Relaxed structures: Pm-3m TlCl(110) on P21/c La2SiO5(010)

9 cells of TlCl(110) on 3 of La2SiO5(010), with [1-1-2] along [101]; the film is strained by +4.8% and −3.8% in the plane and −0.2% along its normal. The learned potential PET-MAD placed the film on the substrate, for up to three pairs of terminations. DFT then relaxed up to 6 Å on each side of the interface, with the rest of the substrate held and the rest of the film rigid, and the same atoms of each slab alone.

The strained slab of Pm-3m TlCl(110) alone (63 Cl and 63 Tl atoms), relaxed in r2SCAN+rVV10:
126
Lattice="4.0497 8.7938 0 -16.9854 8.7938 0 0 0 30.24" pbc="T T F"
Tl -3.643 2.64 7.15
Tl -9.304 5.559 7.149
Cl -0.793 1.458 7.175
Cl -6.455 4.385 7.17
Tl -0.434 4.67 7.158
Cl -3.22 6.357 7.174
Tl 2.83 6.554 7.15
Cl -12.117 7.318 7.171
Tl -6.095 7.569 7.152
Cl 0.019 8.288 7.17
Tl -14.985 8.546 7.156
Cl -8.882 9.286 7.171
Tl -2.842 9.514 7.154
Tl -11.739 10.463 7.151
Cl -5.641 11.23 7.17
Cl -14.543 12.213 7.173
Tl -8.522 12.474 7.155
Cl -11.301 14.165 7.169
Tl 0.867 2.327 9.723
Cl -1.996 3.802 9.684
Tl -4.79 5.244 9.717
Cl 1.238 5.757 9.691
Cl -7.656 6.729 9.686
Tl -1.561 7.213 9.744
Tl -10.446 8.167 9.721
Cl -4.423 8.691 9.688
Tl 1.691 9.144 9.729
Cl -13.319 9.663 9.689
Tl -7.222 10.144 9.728
Cl -1.18 10.634 9.689
Cl -10.084 11.623 9.686
Tl -3.975 12.081 9.741
Tl -12.876 13.056 9.73
Cl -6.843 13.571 9.691
Tl -9.641 15.029 9.738
Cl -12.506 16.5 9.687
Cl -0.766 1.346 12.458
Tl -3.597 2.812 12.458
Cl -6.428 4.277 12.458
Tl -0.36 4.766 12.458
Tl -9.259 5.743 12.458
Cl -3.191 6.231 12.458
Tl 2.877 6.72 12.458
Cl -12.09 7.208 12.458
Tl -6.022 7.697 12.458
Cl 0.046 8.185 12.458
Tl -14.921 8.674 12.458
Cl -8.853 9.163 12.458
Tl -2.784 9.651 12.458
Tl -11.684 10.628 12.458
Cl -5.615 11.117 12.458
Cl -14.514 12.094 12.458
Tl -8.446 12.582 12.458
Cl -11.277 14.048 12.458
Tl 0.852 2.323 15.136
Cl -1.978 3.789 15.136
Tl -4.809 5.254 15.136
Cl 1.259 5.743 15.136
Cl -7.64 6.72 15.136
Tl -1.572 7.208 15.136
Tl -10.471 8.185 15.136
Cl -4.403 8.674 15.136
Tl 1.665 9.163 15.136
Cl -13.302 9.651 15.136
Tl -7.234 10.14 15.136
Cl -1.166 10.628 15.136
Cl -10.065 11.605 15.136
Tl -3.997 12.094 15.136
Tl -12.896 13.071 15.136
Cl -6.828 13.559 15.136
Tl -9.659 15.025 15.136
Cl -12.489 16.491 15.136
Cl -0.766 1.346 17.813
Tl -3.597 2.812 17.813
Cl -6.428 4.277 17.813
Tl -0.36 4.766 17.813
Tl -9.259 5.743 17.813
Cl -3.191 6.231 17.813
Tl 2.877 6.72 17.813
Cl -12.09 7.208 17.813
Tl -6.022 7.697 17.813
Cl 0.046 8.185 17.813
Tl -14.921 8.674 17.813
Cl -8.853 9.163 17.813
Tl -2.784 9.651 17.813
Tl -11.684 10.628 17.813
Cl -5.615 11.117 17.813
Cl -14.514 12.094 17.813
Tl -8.446 12.582 17.813
Cl -11.277 14.048 17.813
Tl 0.864 2.332 20.53
Tl -4.798 5.263 20.53
Tl -1.561 7.218 20.53
Tl -10.46 8.195 20.53
Tl 1.677 9.172 20.53
Tl -7.222 10.149 20.53
Tl -3.985 12.103 20.53
Tl -12.884 13.08 20.53
Tl -9.647 15.034 20.53
Cl -1.981 3.785 20.583
Cl 1.256 5.739 20.583
Cl -7.643 6.716 20.583
Cl -4.406 8.67 20.583
Cl -13.305 9.647 20.583
Cl -1.169 10.624 20.583
Cl -10.068 11.602 20.583
Cl -6.831 13.556 20.583
Cl -12.493 16.487 20.583
Cl -0.773 1.344 23.127
Cl -6.435 4.275 23.127
Cl -3.197 6.229 23.127
Cl -12.097 7.207 23.127
Cl 0.04 8.184 23.127
Cl -8.859 9.161 23.127
Cl -5.622 11.115 23.127
Cl -14.521 12.092 23.127
Cl -11.284 14.046 23.127
Tl -3.603 2.811 23.191
Tl -0.366 4.765 23.191
Tl -9.265 5.742 23.191
Tl 2.871 6.719 23.191
Tl -6.028 7.696 23.191
Tl -14.927 8.673 23.191
Tl -2.791 9.65 23.191
Tl -11.69 10.628 23.191
Tl -8.452 12.582 23.191
